Relaxed point defects in HfSi5N8 (C2/m)

Each is one defect in a periodic cell, named by the atoms that it adds and removes. Nearby atoms may have rearranged, and its site needn't be the most stable one. Unless it was free, the lattice is the bulk crystal's, which may come from another functional.

Hf in place of one N atom (Hf9N63Si40, charge +5), loosely relaxed in r2SCAN:
112
Lattice="0.0837 5.9108 -7.6993 -0.0837 5.9108 7.6993 13.6654 1.4777 0.003" pbc="T T T"
N 1.436 7.388 -5.896
Hf 13.576 7.423 -5.79
N 5.75 5.903 -5.746
Hf 10.254 5.912 -5.733
Si 7.412 5.91 -5.533
N 8.171 7.347 -4.827
N 11.932 7.315 -4.382
Si 2.085 4.431 -4.302
N 3.792 4.429 -4.298
Si 4.74 5.907 -4.319
Si 2.124 7.413 -4.295
N 3.828 7.385 -4.296
Si 4.794 8.865 -4.343
N 1.357 5.922 -3.708
N 1.495 8.88 -3.64
Si 11.567 8.864 -3.488
N 9.902 5.91 -3.429
Si 11.652 5.911 -3.368
N 9.873 8.88 -3.288
Si 8.942 4.397 -3.24
Si 8.942 7.423 -3.238
N 5.768 2.965 -2.907
N 5.773 5.906 -2.923
N 5.775 8.859 -2.909
Si 6.209 4.434 -2.068
Si 6.206 7.386 -2.072
Si 6.218 10.345 -2.093
N 12.338 2.999 -1.921
N 7.944 4.448 -1.876
N 12.391 5.912 -1.869
N 7.941 7.37 -1.876
Hf 0.351 8.844 -1.916
N 12.338 8.823 -1.919
N 7.955 10.359 -1.885
Hf 0.414 2.955 -1.824
Hf 0.419 5.912 -1.818
N 1.346 1.456 -0.923
N 1.382 4.431 -0.902
N 1.357 7.413 -0.923
N 1.167 10.343 -0.831
N 5.561 1.468 -0.476
N 5.54 4.431 -0.475
N 10.376 4.433 -0.457
N 5.534 7.393 -0.479
N 10.375 7.39 -0.456
N 5.566 10.35 -0.48
Si 11.363 2.986 -0.445
Si 11.323 5.912 -0.441
Si 11.364 8.835 -0.442
Si 11.396 11.822 -0.447
Si 8.593 1.518 -0.31
Si 8.636 4.449 -0.274
Si 8.634 7.373 -0.273
Si 8.592 10.304 -0.308
N 10.371 1.446 -0.231
N 10.372 10.376 -0.227
Si 5.088 2.949 0.346
Si 5.079 5.913 0.345
Si 5.078 8.876 0.338
Si 5.041 11.816 0.307
Si 2.417 1.482 0.392
Si 2.431 4.432 0.439
Si 2.429 7.388 0.393
N 3.341 8.883 0.439
Si 2.389 10.339 0.359
N 3.321 11.808 0.422
N 3.36 2.945 0.475
N 8.178 2.968 0.541
N 3.354 5.915 0.472
N 8.172 8.854 0.542
N 8.189 5.911 0.561
N 8.281 11.822 0.64
N 12.521 2.881 0.79
N 12.464 5.911 0.802
N 12.526 8.939 0.789
N 1.335 4.431 1.8
N 1.358 7.389 1.802
N 1.306 10.344 1.769
Hf 13.348 4.442 1.852
Hf 13.355 7.379 1.851
Hf 13.499 10.306 1.913
N 5.755 2.916 1.963
N 5.733 5.917 1.95
N 5.737 8.904 1.962
Si 7.469 2.981 2.122
Si 7.447 5.911 2.14
Si 7.457 8.84 2.121
N 8.081 10.383 2.874
N 7.931 4.433 2.956
N 7.926 7.39 2.956
Si 4.708 5.91 3.347
N 11.851 10.417 3.318
Si 2.059 4.433 3.385
N 3.771 4.429 3.365
Si 2.055 7.367 3.401
N 3.759 7.399 3.388
Si 4.699 8.87 3.36
N 12.085 4.426 3.527
N 12.092 7.395 3.528
N 1.274 8.852 3.989
N 1.425 5.901 4.06
Si 11.515 5.911 4.239
Si 11.484 8.868 4.209
Si 8.869 4.451 4.399
N 9.815 5.912 4.402
Si 8.866 7.372 4.398
N 9.79 8.851 4.408
N 5.674 5.911 4.792
Si 6.129 7.387 5.609
Hf 0.269 5.932 5.778
N 12.261 5.911 5.85
N 7.868 7.376 5.813

Hf in place of one N atom (Hf9N63Si40, charge +7), loosely relaxed in r2SCAN:
112
Lattice="0.0837 5.9108 -7.6993 -0.0837 5.9108 7.6993 13.6654 1.4777 0.003" pbc="T T T"
Hf 13.303 7.383 -5.953
Hf 5.155 5.874 -5.874
N 1.393 7.317 -5.83
Si 8.584 5.905 -5.373
N 8.072 7.395 -4.734
N 3.927 4.526 -4.462
N 3.93 7.269 -4.466
Si 4.83 8.81 -4.391
Si 2.131 4.358 -4.321
Si 2.135 7.441 -4.324
N 12.373 7.386 -4.089
N 9.875 5.911 -3.627
N 1.67 2.962 -3.506
Si 11.69 5.903 -3.454
N 1.687 8.835 -3.502
N 2.089 5.899 -3.359
Si 3.921 5.902 -3.352
Si 11.69 8.862 -3.4
N 9.955 8.872 -3.344
Si 8.991 4.359 -3.237
Si 8.99 7.45 -3.237
N 5.758 3.006 -2.941
N 5.758 8.796 -2.94
N 5.519 5.901 -2.728
Si 6.304 10.24 -2.154
Si 6.216 4.422 -2.017
Si 6.218 7.38 -2.016
Hf 0.334 2.954 -1.871
N 7.924 4.46 -1.893
Hf 0.366 5.899 -1.853
N 12.321 5.912 -1.851
N 7.928 7.348 -1.89
Hf 0.339 8.855 -1.881
N 7.969 10.355 -1.929
N 12.369 2.955 -1.843
N 12.378 8.841 -1.819
N 1.257 1.447 -0.871
N 1.246 10.356 -0.858
N 1.218 4.427 -0.803
N 1.241 7.374 -0.822
N 5.401 1.472 -0.629
N 5.408 10.332 -0.624
Si 11.288 2.96 -0.489
N 10.326 4.432 -0.547
Si 11.285 5.904 -0.454
N 10.332 7.378 -0.526
Si 11.301 8.846 -0.453
N 10.356 10.326 -0.509
Si 11.297 11.805 -0.486
N 5.506 4.394 -0.434
N 5.506 7.405 -0.433
Si 8.668 1.485 -0.324
Si 8.633 4.438 -0.282
Si 8.638 7.367 -0.278
Si 8.669 10.315 -0.325
Si 4.973 2.919 0.294
Si 4.973 8.881 0.29
Si 2.274 1.521 0.435
Si 5.021 5.898 0.373
Si 2.273 10.28 0.437
N 3.41 11.809 0.395
N 3.278 2.939 0.502
N 8.157 2.937 0.504
Si 2.319 4.436 0.487
N 3.304 5.898 0.479
Si 2.323 7.362 0.479
N 3.28 8.863 0.502
N 8.155 8.866 0.506
N 8.167 5.902 0.553
N 8.268 11.812 0.612
N 12.328 2.98 0.841
N 12.326 5.904 0.876
N 12.334 8.85 0.883
N 12.321 11.781 0.856
Hf 13.262 4.437 1.84
Hf 13.29 7.376 1.843
Hf 13.271 10.318 1.838
N 5.727 2.557 1.876
N 1.304 4.407 1.895
N 1.308 7.389 1.889
N 5.723 9.258 1.878
N 1.31 10.397 1.872
N 5.73 5.9 1.964
Si 7.485 2.897 2.084
Si 7.453 5.9 2.12
Si 7.487 8.909 2.087
N 7.83 4.388 2.956
N 7.822 7.414 2.957
N 7.988 10.325 2.966
N 3.825 4.369 3.287
Si 4.65 5.898 3.295
N 3.824 7.43 3.288
Si 4.744 8.898 3.312
Si 2.084 4.416 3.44
Si 2.081 7.382 3.437
N 12.204 4.421 3.617
N 12.224 7.378 3.626
N 12.177 10.328 3.593
N 1.652 5.899 4.206
Si 8.923 4.426 4.342
N 9.832 5.902 4.267
Si 11.569 5.899 4.268
Si 8.91 7.37 4.346
Si 11.579 8.85 4.28
N 9.85 8.831 4.362
N 5.416 5.9 4.979
Si 6.215 7.473 5.547
Hf 0.239 5.896 5.755
N 7.878 7.351 5.775
N 12.271 5.896 5.851
Si 4.523 5.901 6.729
N 10.274 7.38 7.193

Hf in place of one N atom (Hf9N63Si40, charge -1, atomic moments summing to 1.4 μB), loosely relaxed in r2SCAN:
112
Lattice="0.0837 5.9108 -7.6993 -0.0837 5.9108 7.6993 13.6654 1.4777 0.003" pbc="T T T"
Hf 13.282 7.317 -6.012
N 1.379 7.368 -5.883
N 5.823 5.906 -5.804
Si 7.536 5.917 -5.598
N 7.994 7.393 -4.773
Si 4.793 5.919 -4.392
N 3.852 7.39 -4.384
Si 4.777 8.868 -4.395
N 3.871 4.437 -4.346
Si 2.15 4.49 -4.316
Si 2.113 7.387 -4.315
N 12.228 7.398 -4.106
N 1.494 2.987 -3.675
N 1.528 8.869 -3.629
N 1.619 5.929 -3.546
N 9.898 5.917 -3.422
Si 11.644 5.956 -3.363
Si 11.64 8.852 -3.372
Si 8.968 4.423 -3.302
Si 8.963 7.4 -3.328
N 9.905 8.864 -3.346
N 5.77 2.957 -2.939
N 5.77 5.912 -2.948
N 5.741 8.861 -2.943
Si 6.226 4.433 -2.114
Si 6.231 7.39 -2.12
Si 6.201 10.343 -2.131
Hf 0.393 2.95 -1.874
N 7.948 4.437 -1.913
Hf 0.372 5.899 -1.893
N 7.955 7.382 -1.919
Hf 0.311 8.871 -1.905
N 7.912 10.334 -1.937
N 12.352 3.049 -1.827
N 12.361 5.909 -1.801
N 12.343 8.812 -1.773
N 12.332 11.755 -1.776
N 1.302 1.471 -0.892
N 1.327 4.425 -0.903
N 1.254 7.388 -0.878
N 1.294 10.325 -0.92
N 10.361 1.643 -0.584
N 5.522 1.479 -0.524
N 5.523 4.427 -0.529
N 10.342 4.51 -0.469
N 5.527 7.387 -0.532
N 5.539 10.352 -0.523
Si 11.319 3.063 -0.417
Si 11.345 5.932 -0.365
N 10.346 7.351 -0.424
Si 11.295 8.822 -0.399
N 10.235 10.14 -0.396
Si 8.687 1.5 -0.33
Si 8.634 4.444 -0.302
Si 8.624 7.371 -0.301
Si 8.572 10.276 -0.346
Si 11.714 12.309 -0.234
Si 5.04 2.954 0.303
Si 5.058 5.91 0.295
Si 5.061 8.868 0.299
Si 5.039 11.826 0.293
Si 2.348 1.473 0.436
Si 2.369 4.442 0.427
N 3.346 5.909 0.4
Si 2.399 7.392 0.367
N 3.345 8.876 0.394
Si 2.365 10.347 0.386
N 3.329 11.826 0.424
N 3.322 2.953 0.458
N 8.166 2.959 0.52
N 8.134 5.903 0.526
N 8.06 8.82 0.516
N 8.299 11.809 0.564
N 12.429 6.015 0.928
N 12.277 3.128 0.965
N 12.175 9.077 1.077
Hf 10.814 10.776 1.572
N 1.342 4.472 1.817
N 1.438 7.378 1.781
N 1.374 10.395 1.804
N 5.724 2.961 1.905
Hf 13.339 4.459 1.949
N 5.716 5.915 1.912
N 5.707 8.868 1.924
Hf 13.362 7.513 1.99
Si 7.444 2.96 2.098
Si 7.436 5.904 2.116
Si 7.42 8.838 2.117
Hf 13.542 10.322 2.163
N 7.91 4.428 2.933
N 7.906 7.376 2.947
N 7.968 10.335 2.9
Si 4.694 5.916 3.317
Si 4.697 8.868 3.329
Si 2.036 4.443 3.397
N 3.767 4.439 3.351
Si 2.043 7.373 3.393
N 3.767 7.396 3.382
N 11.941 10.371 3.552
N 12.153 4.427 3.687
N 12.116 7.355 3.7
N 1.412 5.914 4.072
N 9.804 8.854 4.342
Si 11.535 8.858 4.315
Si 8.879 4.423 4.379
N 9.799 5.894 4.361
Si 11.519 5.88 4.369
Si 8.88 7.373 4.395
N 5.66 5.914 4.761
Si 6.142 7.385 5.588
Hf 0.164 5.916 5.847
N 7.855 7.37 5.794

Hf in place of one N atom (Hf9N63Si40, charge +2, atomic moments summing to 0.7 μB), loosely relaxed in r2SCAN:
112
Lattice="0.0837 5.9108 -7.6993 -0.0837 5.9108 7.6993 13.6654 1.4777 0.003" pbc="T T T"
N 1.42 7.392 -5.917
N 5.749 5.928 -5.802
Hf 13.471 7.39 -5.721
Si 7.427 5.911 -5.571
Hf 10.266 6.577 -5.386
N 8.074 7.408 -4.832
Si 4.761 5.924 -4.37
Si 4.775 8.872 -4.386
Si 2.125 4.431 -4.313
N 3.837 4.452 -4.341
Si 2.111 7.401 -4.326
N 3.827 7.393 -4.329
N 12.037 7.357 -4.15
N 1.406 5.914 -3.686
N 1.498 8.878 -3.656
N 1.562 2.957 -3.636
Si 9.066 4.446 -3.376
Si 11.604 5.718 -3.41
Si 8.978 7.464 -3.263
Si 11.592 8.862 -3.347
N 9.878 8.965 -3.35
N 5.792 2.973 -2.957
N 5.796 5.926 -2.971
N 5.77 8.874 -2.958
Si 6.276 4.451 -2.144
Si 6.215 7.402 -2.12
Si 6.212 10.355 -2.124
N 8.03 4.473 -1.959
Hf 0.289 2.914 -1.949
Hf 0.338 5.87 -1.86
N 7.943 7.411 -1.896
Hf 0.308 8.824 -1.924
N 7.935 10.379 -1.897
N 12.256 5.873 -1.821
N 12.318 8.801 -1.788
N 12.3 2.87 -1.723
N 12.308 11.782 -1.718
N 1.249 1.453 -0.932
N 1.248 4.383 -0.923
N 1.278 7.36 -0.927
N 1.195 10.296 -0.869
N 5.55 4.434 -0.556
N 5.533 1.474 -0.538
N 5.508 7.394 -0.539
N 5.514 10.35 -0.531
N 10.349 4.416 -0.384
Si 11.293 5.895 -0.368
N 10.335 7.371 -0.407
Si 11.304 8.831 -0.366
N 10.334 10.312 -0.39
Si 8.576 1.503 -0.313
Si 11.313 2.95 -0.316
Si 8.624 4.45 -0.315
Si 8.61 7.386 -0.284
Si 8.606 10.326 -0.3
Si 11.3 11.773 -0.341
N 10.325 1.455 -0.206
Si 5.047 2.96 0.272
Si 5.048 5.905 0.275
Si 5.04 8.869 0.292
Si 5.013 11.824 0.267
Si 2.348 1.477 0.358
N 3.319 2.945 0.388
Si 2.355 4.415 0.372
N 3.318 5.891 0.389
Si 2.37 7.371 0.38
N 3.311 8.861 0.409
Si 2.35 10.329 0.377
N 3.293 11.813 0.384
N 8.126 2.979 0.506
N 8.139 5.911 0.517
N 8.136 8.865 0.526
N 8.233 11.833 0.61
N 12.398 5.902 0.917
N 12.397 8.88 0.933
N 12.369 2.929 1
N 12.107 11.808 1.188
N 1.336 4.437 1.789
N 1.346 7.377 1.797
N 1.32 10.34 1.791
N 5.703 2.952 1.899
Hf 13.349 4.433 1.945
N 5.709 5.919 1.889
Hf 13.344 7.372 1.918
N 5.711 8.894 1.906
Hf 13.403 10.316 1.939
Si 7.413 3.001 2.088
Si 7.422 5.925 2.1
Si 7.426 8.862 2.107
N 7.894 4.456 2.931
N 7.905 7.397 2.928
N 7.934 10.365 2.912
N 3.768 4.438 3.339
Si 4.706 5.918 3.303
N 3.782 7.399 3.339
Si 4.703 8.881 3.319
Si 2.053 4.443 3.372
Si 2.07 7.388 3.388
N 12.173 4.412 3.703
N 12.21 7.307 3.701
N 12.412 10.176 3.775
N 1.458 5.914 4.068
N 9.865 8.839 4.316
Si 8.848 4.497 4.381
N 9.815 5.936 4.368
Si 11.532 5.872 4.374
Si 8.885 7.401 4.357
Si 11.586 8.769 4.371
N 5.68 5.921 4.746
Si 6.143 7.398 5.564
Hf 0.252 5.878 5.79
N 7.879 7.404 5.779

Hf in place of one N atom (Hf9N63Si40, charge +4, atomic moments summing to 0.6 μB), loosely relaxed in r2SCAN:
112
Lattice="0.0837 5.9108 -7.6993 -0.0837 5.9108 7.6993 13.6654 1.4777 0.003" pbc="T T T"
N 3.537 5.908 -7.052
Hf 13.37 7.384 -5.941
N 1.395 7.345 -5.821
Si 7.647 5.906 -5.684
N 7.996 7.368 -4.809
Hf 4.904 5.91 -4.681
N 3.78 4.269 -4.355
N 3.779 7.55 -4.353
Si 4.794 8.926 -4.374
Si 2.109 4.362 -4.266
Si 2.109 7.456 -4.264
N 12.342 7.383 -4.072
N 1.447 2.91 -3.582
N 1.446 8.909 -3.583
Si 11.594 5.861 -3.518
Si 11.593 8.907 -3.524
N 1.716 5.909 -3.395
N 9.905 5.919 -3.397
N 9.903 8.845 -3.421
Si 8.978 4.427 -3.343
Si 8.961 7.381 -3.345
N 5.774 2.948 -2.952
N 5.777 8.869 -2.952
N 5.831 5.91 -2.895
Si 6.275 10.339 -2.164
Si 6.265 4.42 -2.119
Si 6.265 7.398 -2.116
Hf 13.637 7.387 -2.067
N 7.984 10.334 -1.959
N 12.418 2.965 -1.931
N 7.981 4.417 -1.936
N 12.327 5.837 -1.916
N 7.984 7.403 -1.93
N 12.325 8.931 -1.922
Hf 0.414 2.944 -1.804
Hf 0.411 8.868 -1.805
Si 2.596 5.909 -1.675
N 1.55 4.58 -1.062
N 1.552 7.238 -1.063
N 1.352 1.476 -0.817
N 1.35 10.34 -0.82
N 5.547 1.484 -0.569
N 5.553 10.333 -0.568
Si 11.331 2.957 -0.532
N 5.542 4.415 -0.526
N 10.375 4.426 -0.487
Si 11.306 5.886 -0.463
N 5.541 7.403 -0.525
N 10.397 7.384 -0.462
Si 11.311 8.881 -0.467
N 10.384 10.342 -0.503
Si 11.328 11.821 -0.538
Si 8.667 1.492 -0.372
Si 8.657 10.328 -0.367
Si 8.642 4.427 -0.33
Si 8.65 7.385 -0.325
Si 5.199 11.819 0.222
Si 5.086 2.938 0.29
N 3.356 5.909 0.305
Si 5.148 5.909 0.286
Si 5.089 8.879 0.292
N 8.233 11.822 0.449
Si 2.422 1.464 0.512
N 3.356 2.94 0.477
N 8.189 2.944 0.493
Si 2.412 4.382 0.461
N 8.179 5.907 0.497
Si 2.412 7.437 0.461
N 3.357 8.879 0.477
N 8.191 8.869 0.495
Si 2.421 10.353 0.509
N 12.566 5.897 0.683
N 12.57 8.874 0.679
N 12.429 2.967 0.768
N 12.424 11.807 0.765
N 1.35 4.42 1.794
Hf 13.327 4.419 1.837
N 1.349 7.398 1.794
Hf 13.352 7.384 1.808
Hf 13.325 10.358 1.834
N 5.73 2.849 1.911
N 5.732 5.911 1.903
N 5.734 8.969 1.912
N 1.311 10.382 1.877
Si 7.474 2.947 2.076
Si 7.472 5.911 2.089
Si 7.479 8.868 2.081
N 7.915 4.424 2.898
N 7.921 7.393 2.902
N 7.926 10.357 2.89
N 3.763 4.467 3.326
Si 4.724 5.909 3.321
N 3.763 7.351 3.326
Si 4.711 8.803 3.325
Si 2.047 4.445 3.401
N 12.051 4.442 3.443
Si 2.047 7.374 3.401
N 12.089 7.387 3.448
N 12.05 10.33 3.441
N 1.42 5.91 4.07
Si 11.545 5.919 4.189
Si 11.545 8.855 4.19
Si 8.897 4.435 4.329
N 9.835 5.909 4.319
Si 8.901 7.387 4.341
N 9.833 8.867 4.32
N 5.702 5.908 4.743
Si 6.189 7.389 5.538
N 7.894 7.388 5.744
Hf 0.311 5.912 5.829
N 12.336 5.901 5.767
N 10.312 7.392 7.154

Hf in place of one N atom (Hf9N63Si40, charge +6, atomic moments summing to 0.6 μB), loosely relaxed in r2SCAN:
112
Lattice="0.0837 5.9108 -7.6993 -0.0837 5.9108 7.6993 13.6654 1.4777 0.003" pbc="T T T"
Hf 5.39 5.922 -6.394
Hf 13.313 7.384 -5.93
N 1.374 7.334 -5.796
Si 8.594 5.901 -5.349
N 8.092 7.406 -4.74
N 3.893 4.441 -4.412
N 3.902 7.347 -4.432
Si 4.832 8.813 -4.388
Si 2.144 4.347 -4.283
Si 2.149 7.453 -4.291
N 12.363 7.387 -4.078
N 9.87 5.911 -3.623
N 1.619 2.936 -3.503
Si 4.001 5.898 -3.497
N 1.647 8.861 -3.497
N 2.108 5.902 -3.371
Si 11.688 5.902 -3.443
Si 11.689 8.864 -3.384
N 9.954 8.874 -3.323
Si 8.992 4.349 -3.232
Si 8.988 7.455 -3.232
N 5.765 2.966 -2.924
N 5.766 8.834 -2.926
N 5.541 5.902 -2.743
Si 6.294 10.291 -2.14
Si 6.208 4.417 -2.042
Si 6.209 7.386 -2.038
N 7.924 4.456 -1.897
Hf 0.399 5.904 -1.869
N 7.927 7.349 -1.892
Hf 0.342 8.86 -1.855
N 7.968 10.355 -1.911
Hf 0.328 2.946 -1.849
N 12.362 2.945 -1.825
N 12.325 5.913 -1.844
N 12.382 8.842 -1.806
N 1.243 1.447 -0.829
N 1.225 4.432 -0.81
N 1.252 7.371 -0.823
N 1.236 10.36 -0.816
N 5.377 1.367 -0.58
N 5.382 10.437 -0.582
Si 11.289 2.958 -0.465
N 5.5 4.385 -0.458
N 10.329 4.433 -0.539
N 5.498 7.42 -0.455
N 10.337 7.379 -0.514
N 10.354 10.329 -0.478
Si 11.304 11.803 -0.46
Si 11.294 5.906 -0.445
Si 11.31 8.846 -0.436
Si 8.664 1.488 -0.316
Si 8.632 4.439 -0.291
Si 8.638 7.366 -0.285
Si 8.666 10.307 -0.318
Si 4.965 2.917 0.278
Si 5.024 5.902 0.343
Si 4.969 8.892 0.284
Si 2.27 1.505 0.482
N 3.275 2.935 0.493
N 8.162 2.942 0.502
Si 2.325 4.437 0.481
N 3.309 5.899 0.473
N 8.172 5.901 0.544
Si 2.333 7.366 0.477
N 3.278 8.872 0.5
N 8.159 8.86 0.506
Si 2.271 10.299 0.489
N 3.361 11.813 0.461
N 8.207 11.81 0.627
N 12.321 2.983 0.868
N 12.336 5.902 0.884
N 12.344 8.852 0.897
N 12.322 11.776 0.883
N 5.742 2.575 1.855
N 1.311 4.409 1.888
Hf 13.269 4.436 1.868
N 5.742 5.899 1.926
N 1.316 7.386 1.884
Hf 13.297 7.375 1.854
N 5.742 9.227 1.862
Hf 13.284 10.318 1.873
N 1.292 10.382 1.91
Si 7.49 2.908 2.082
Si 7.46 5.9 2.114
Si 7.489 8.894 2.086
N 7.852 4.392 2.95
N 7.846 7.406 2.952
N 8.015 10.308 2.96
N 3.831 4.382 3.28
Si 4.682 5.9 3.27
N 3.828 7.417 3.284
Si 4.747 8.896 3.313
Si 2.086 4.422 3.44
Si 2.082 7.376 3.44
N 12.186 4.423 3.628
N 12.21 7.375 3.63
N 12.154 10.323 3.605
N 1.619 5.898 4.195
N 9.83 5.901 4.295
Si 11.566 5.9 4.286
Si 11.576 8.843 4.297
Si 8.917 4.427 4.356
Si 8.904 7.365 4.36
N 9.848 8.823 4.387
N 5.535 5.9 4.869
Si 6.206 7.419 5.561
Hf 0.251 5.899 5.78
N 7.877 7.348 5.795
N 12.269 5.901 5.871
Si 4.193 5.897 6.513
N 10.27 7.372 7.23

Hf in place of one N atom (Hf9N63Si40, charge -2, atomic moments summing to 0.6 μB), loosely relaxed in r2SCAN:
112
Lattice="0.0837 5.9108 -7.6993 -0.0837 5.9108 7.6993 13.6654 1.4777 0.003" pbc="T T T"
N 1.411 7.4 -5.903
N 5.726 5.917 -5.843
Si 7.407 5.911 -5.619
Hf 13.47 7.339 -5.58
Hf 10.132 5.908 -5.173
N 8.025 7.37 -4.855
N 3.872 4.429 -4.386
Si 4.762 5.914 -4.401
N 3.867 7.406 -4.382
Si 4.791 8.872 -4.43
Si 2.143 4.43 -4.305
Si 2.146 7.406 -4.331
N 12.571 7.755 -3.822
N 1.636 5.929 -3.642
N 1.534 8.878 -3.644
Si 12.045 5.913 -3.541
Si 9.132 4.435 -3.358
Si 9.134 7.384 -3.359
N 9.916 8.977 -3.314
Si 11.63 8.996 -3.224
N 5.777 2.956 -2.995
N 5.801 5.913 -3.003
N 5.779 8.867 -2.994
Si 6.276 4.432 -2.173
Si 6.281 7.39 -2.172
Si 6.201 10.346 -2.158
Hf 0.266 2.959 -2.003
N 7.997 4.423 -1.968
Hf 0.27 5.908 -2.001
N 8 7.398 -1.968
Hf 0.3 8.853 -1.904
N 7.91 10.357 -1.936
N 12.301 5.912 -1.799
N 12.284 2.874 -1.628
N 12.285 8.946 -1.627
N 12.288 11.822 -1.641
N 1.269 4.433 -0.995
N 1.251 1.481 -0.947
N 1.26 7.388 -0.949
N 1.207 10.341 -0.887
N 5.478 1.478 -0.577
N 5.509 4.431 -0.598
N 5.516 7.388 -0.595
N 5.48 10.347 -0.575
N 10.338 4.434 -0.38
Si 11.312 5.911 -0.385
N 10.338 7.387 -0.378
Si 8.562 1.489 -0.332
N 10.277 1.468 -0.322
Si 8.619 4.44 -0.347
Si 8.62 7.38 -0.346
Si 8.564 10.331 -0.331
N 10.278 10.352 -0.322
Si 11.261 11.822 -0.28
Si 11.282 2.939 -0.245
Si 11.282 8.881 -0.245
Si 5.013 2.964 0.248
Si 5.023 5.908 0.232
Si 5.026 8.856 0.249
Si 4.984 11.825 0.239
Si 2.298 4.436 0.33
Si 2.308 1.49 0.36
N 3.295 2.961 0.387
N 3.303 5.907 0.378
Si 2.321 7.379 0.359
N 3.306 8.859 0.381
Si 2.334 10.337 0.376
N 3.278 11.826 0.37
N 8.105 2.974 0.471
N 8.12 5.91 0.474
N 8.106 8.847 0.472
N 8.094 11.821 0.505
N 12.373 5.911 0.952
N 12.29 2.911 1.1
N 12.292 8.91 1.099
N 12.031 11.821 1.243
N 1.311 4.435 1.772
N 5.711 5.903 1.846
N 1.332 7.377 1.793
N 1.367 10.341 1.795
N 5.714 2.958 1.858
N 5.717 8.866 1.859
Hf 13.288 4.401 1.976
Hf 13.29 7.421 1.974
Si 7.436 2.961 2.064
Si 7.428 5.909 2.062
Si 7.437 8.86 2.066
Hf 13.387 10.392 2.121
N 7.94 10.362 2.845
N 7.9 4.437 2.9
N 7.899 7.381 2.9
Si 2.036 4.433 3.343
N 3.769 4.43 3.3
Si 4.701 5.903 3.255
N 3.792 7.378 3.292
Si 4.705 8.865 3.27
Si 2.069 7.373 3.363
N 12.195 4.525 3.789
N 12.198 7.296 3.789
N 12.48 9.981 3.876
N 1.461 5.902 4.057
N 1.549 8.844 4.057
Si 8.854 4.454 4.365
N 9.783 5.91 4.376
Si 8.852 7.364 4.365
N 9.83 8.753 4.386
Si 11.506 5.911 4.463
Si 11.545 8.735 4.475
N 5.658 5.907 4.71
Si 6.114 7.386 5.539
Hf 0.219 5.922 5.793
N 7.823 7.372 5.763

Si in place of one N atom (Hf8N63Si41, charge +1), loosely relaxed in r2SCAN:
112
Lattice="0.0837 5.9108 -7.6993 -0.0837 5.9108 7.6993 13.6654 1.4777 0.003" pbc="T T T"
N 1.423 7.373 -5.92
Hf 13.39 7.379 -5.805
Si 5.769 6.475 -5.749
Si 7.873 5.93 -5.568
N 8.244 7.422 -4.736
Si 2.057 4.425 -4.339
Si 2.012 7.402 -4.302
Si 4.721 8.814 -4.252
N 3.767 4.428 -4.188
N 12.165 7.381 -4.1
Si 4.588 5.94 -3.989
N 3.688 7.438 -4.023
N 1.393 5.898 -3.687
N 1.379 8.906 -3.716
Si 11.624 5.905 -3.382
Si 11.621 8.86 -3.389
Si 8.999 4.417 -3.256
N 9.917 5.894 -3.255
N 9.921 8.893 -3.253
Si 9.037 7.398 -3.212
N 5.82 2.997 -2.977
N 5.814 8.834 -2.929
N 5.682 5.9 -2.678
Si 6.265 10.34 -2.145
Si 6.257 4.404 -2.03
Si 6.259 7.395 -2.007
Hf 0.297 2.957 -1.946
N 7.968 4.418 -1.866
Hf 0.337 5.904 -1.875
N 7.97 7.382 -1.853
Hf 0.268 8.845 -1.935
N 7.966 10.348 -1.904
N 12.328 2.958 -1.821
N 12.337 5.911 -1.801
N 12.342 8.833 -1.813
N 1.21 1.49 -0.953
N 1.317 4.409 -0.965
N 1.316 7.396 -0.971
N 1.195 10.314 -0.956
N 5.42 1.513 -0.721
N 5.468 10.338 -0.613
N 10.384 1.489 -0.448
Si 11.333 2.956 -0.401
N 5.555 4.382 -0.431
N 10.364 4.427 -0.4
Si 11.322 5.903 -0.386
N 5.549 7.42 -0.432
N 10.365 7.378 -0.398
Si 11.333 8.847 -0.4
N 10.389 10.314 -0.447
Si 11.317 11.812 -0.404
Si 8.674 1.473 -0.335
Si 8.647 4.427 -0.264
Si 8.679 10.32 -0.316
Si 8.647 7.381 -0.247
Si 4.863 11.844 -0.007
Si 5 2.892 0.243
N 3.181 11.804 0.194
Si 2.287 1.471 0.334
Si 5.05 5.904 0.318
Si 2.372 7.386 0.349
Si 5.027 8.911 0.312
Si 2.29 10.321 0.32
N 3.301 2.924 0.419
Si 2.367 4.427 0.356
N 3.333 5.902 0.386
N 3.306 8.881 0.398
N 8.152 2.929 0.529
N 8.164 8.873 0.543
N 8.335 11.808 0.503
N 8.172 5.899 0.565
N 12.406 2.96 0.907
N 12.417 5.91 0.907
N 12.424 8.856 0.895
N 12.387 11.806 0.906
N 1.355 4.438 1.756
N 1.358 7.379 1.757
N 1.332 10.347 1.762
N 5.701 2.52 1.949
Hf 13.349 4.432 1.905
N 5.714 5.86 1.924
Hf 13.359 7.384 1.89
N 5.705 9.036 1.926
Hf 13.347 10.338 1.895
Si 7.54 2.901 2.142
Si 7.435 5.902 2.13
Si 7.447 8.902 2.125
N 7.87 7.399 2.944
N 7.878 4.403 2.951
N 8.024 10.336 2.955
Si 2.028 4.432 3.344
N 3.772 4.404 3.348
Si 4.698 5.905 3.319
Si 2.052 7.389 3.342
N 3.784 7.407 3.345
Si 4.693 8.915 3.344
N 12.123 4.421 3.619
N 12.165 7.383 3.629
N 12.135 10.342 3.623
N 1.453 5.913 4.025
N 1.365 8.843 3.993
N 9.805 5.909 4.301
Si 11.525 5.903 4.29
Si 11.539 8.859 4.303
Si 8.891 4.429 4.392
Si 8.889 7.387 4.362
N 9.828 8.846 4.369
N 5.708 5.899 4.72
Si 6.185 7.404 5.491
Hf 0.218 5.907 5.742
N 7.883 7.382 5.774
N 12.224 5.907 5.87
